Relaxed crystal structures

CsZn2Cl5 (P31m), relaxed in r2SCAN+rVV10:
{"group": "P31m", "cell": {"a": 6.339, "c": 6.224}, "sites": [["Cs", "1a", 0, 0, 0.5], ["Zn", "2b", "1/3", "2/3", 0.1219], ["Cl", "2b", "1/3", "2/3", 0.4728], ["Cl", "3c", 0.3311, 0, -0.0211]]}

CsHg2Cl5 (P31m), relaxed in r2SCAN+rVV10:
{"group": "P31m", "cell": {"a": 6.658, "c": 6.341}, "sites": [["Cs", "1a", 0, 0, 0.48], ["Hg", "2b", "1/3", "2/3", 0.1173], ["Cl", "2b", "1/3", "2/3", 0.4959], ["Cl", "3c", 0.3019, 0, -0.0462]]}

CsBe2Cl5 (P31m), relaxed in r2SCAN+rVV10:
{"group": "P31m", "cell": {"a": 6.043, "c": 6.076}, "sites": [["Cs", "1a", 0, 0, 0.51], ["Be", "2b", "1/3", "2/3", 0.12], ["Cl", "2b", "1/3", "2/3", 0.4371], ["Cl", "3c", 0.3702, 0, -0.0152]]}

RbZn2Cl5 (P31m), relaxed in r2SCAN+rVV10:
{"group": "P31m", "cell": {"a": 6.265, "c": 6.115}, "sites": [["Rb", "1a", 0, 0, 0.53], ["Zn", "2b", "1/3", "2/3", 0.1462], ["Cl", "2b", "1/3", "2/3", 0.5032], ["Cl", "3c", 0.3235, 0, 0.0026]]}

RbZn2Cl5 (P31m), relaxed in r2SCAN:
{"group": "P31m", "cell": {"a": 6.335, "c": 6.33}, "sites": [["Rb", "1a", 0, 0, 0.53], ["Zn", "2b", "1/3", "2/3", 0.1338], ["Cl", "2b", "1/3", "2/3", 0.479], ["Cl", "3c", 0.3307, 0, -0.0082]]}

LiZn2Cl5 (P21), relaxed in r2SCAN+rVV10:
{"group": "P2_1", "cell": {"a": 6.418, "b": 6.127, "c": 9.976, "beta": 108.44}, "sites": [["Li", "2a", 0.166, 0, -0.0099], ["Zn", "2a", 0.7787, 0.0165, 0.2053], ["Zn", "2a", 0.3636, -0.0002, 0.4072], ["Cl", "2a", 0.1752, 0.3835, -0.0043], ["Cl", "2a", 0.7727, 0.3758, 0.2095], ["Cl", "2a", 0.3675, 0.3703, 0.4034], ["Cl", "2a", 0.9674, 0.3663, 0.6024], ["Cl", "2a", 0.5598, 0.3768, 0.7922]]}

Li2AlCl5 (P21), relaxed in r2SCAN+rVV10:
{"group": "P2_1", "cell": {"a": 6.496, "b": 6.123, "c": 10.059, "beta": 108.68}, "sites": [["Li", "2a", 0.7651, 0, 0.1945], ["Li", "2a", 0.9567, 0.0269, 0.5862], ["Al", "2a", 0.5748, 0.0147, 0.7975], ["Cl", "2a", 0.1823, 0.3887, 0.0196], ["Cl", "2a", 0.742, 0.4001, 0.1985], ["Cl", "2a", 0.3728, 0.3884, 0.3864], ["Cl", "2a", 0.9739, 0.3979, 0.6075], ["Cl", "2a", 0.578, 0.3643, 0.8035]]}

NaZn2Cl5 (P21), relaxed in r2SCAN+rVV10:
{"group": "P2_1", "cell": {"a": 6.339, "b": 6.025, "c": 11.008, "beta": 106.24}, "sites": [["Na", "2a", 0.2113, 0, -0.0053], ["Zn", "2a", 0.7887, 0.063, 0.2324], ["Zn", "2a", 0.3641, 0.0463, 0.417], ["Cl", "2a", 0.1984, 0.4621, -0.0337], ["Cl", "2a", 0.7919, 0.4279, 0.2395], ["Cl", "2a", 0.3727, 0.4216, 0.4131], ["Cl", "2a", 0.9699, 0.4058, 0.5975], ["Cl", "2a", 0.5513, 0.42, 0.7625]]}

Li2AlCl5 (P-1), relaxed in r2SCAN+rVV10:
{"group": "P-1", "cell": {"a": 9.505, "b": 10.356, "c": 7.351, "alpha": 89.99, "beta": 100.88, "gamma": 105.97}, "sites": [["Li", "2i", 0.2953, 0.6955, 0.4529], ["Li", "2i", 0.2697, 0.6876, 0.9469], ["Li", "2i", 0.0682, 0.4008, 0.6384], ["Li", "2i", 0.1008, 0.9004, 0.1555], ["Al", "2i", 0.2995, 0.0713, 0.704], ["Al", "2i", 0.2951, 0.3285, 0.1973], ["Cl", "2i", 0.1024, 0.1529, 0.151], ["Cl", "2i", 0.1159, 0.6765, 0.1695], ["Cl", "2i", 0.2947, 0.4465, 0.9575], ["Cl", "2i", 0.3001, 0.9519, 0.9436], ["Cl", "2i", 0.1046, 0.1438, 0.6529], ["Cl", "2i", 0.116, 0.6396, 0.649], ["Cl", "2i", 0.2961, 0.4431, 0.4408], ["Cl", "2i", 0.3024, 0.9552, 0.4632], ["Cl", "2i", 0.4919, 0.2585, 0.2453], ["Cl", "2i", 0.4947, 0.2414, 0.7516]]}

Li2AlCl5 (P21), relaxed in r2SCAN+rVV10:
{"group": "P2_1", "cell": {"a": 6.392, "b": 6.137, "c": 9.905, "beta": 110.03}, "sites": [["Li", "2a", 0.0959, 0.125, 0.2], ["Li", "2a", 0.9612, 0.0999, 0.5843], ["Al", "2a", 0.5691, 0.0679, 0.8027], ["Cl", "2a", 0.174, 0.4234, 0.0163], ["Cl", "2a", 0.7498, 0.4545, 0.1992], ["Cl", "2a", 0.3621, 0.4299, 0.3786], ["Cl", "2a", 0.9744, 0.4652, 0.6106], ["Cl", "2a", 0.576, 0.4144, 0.8054]]}
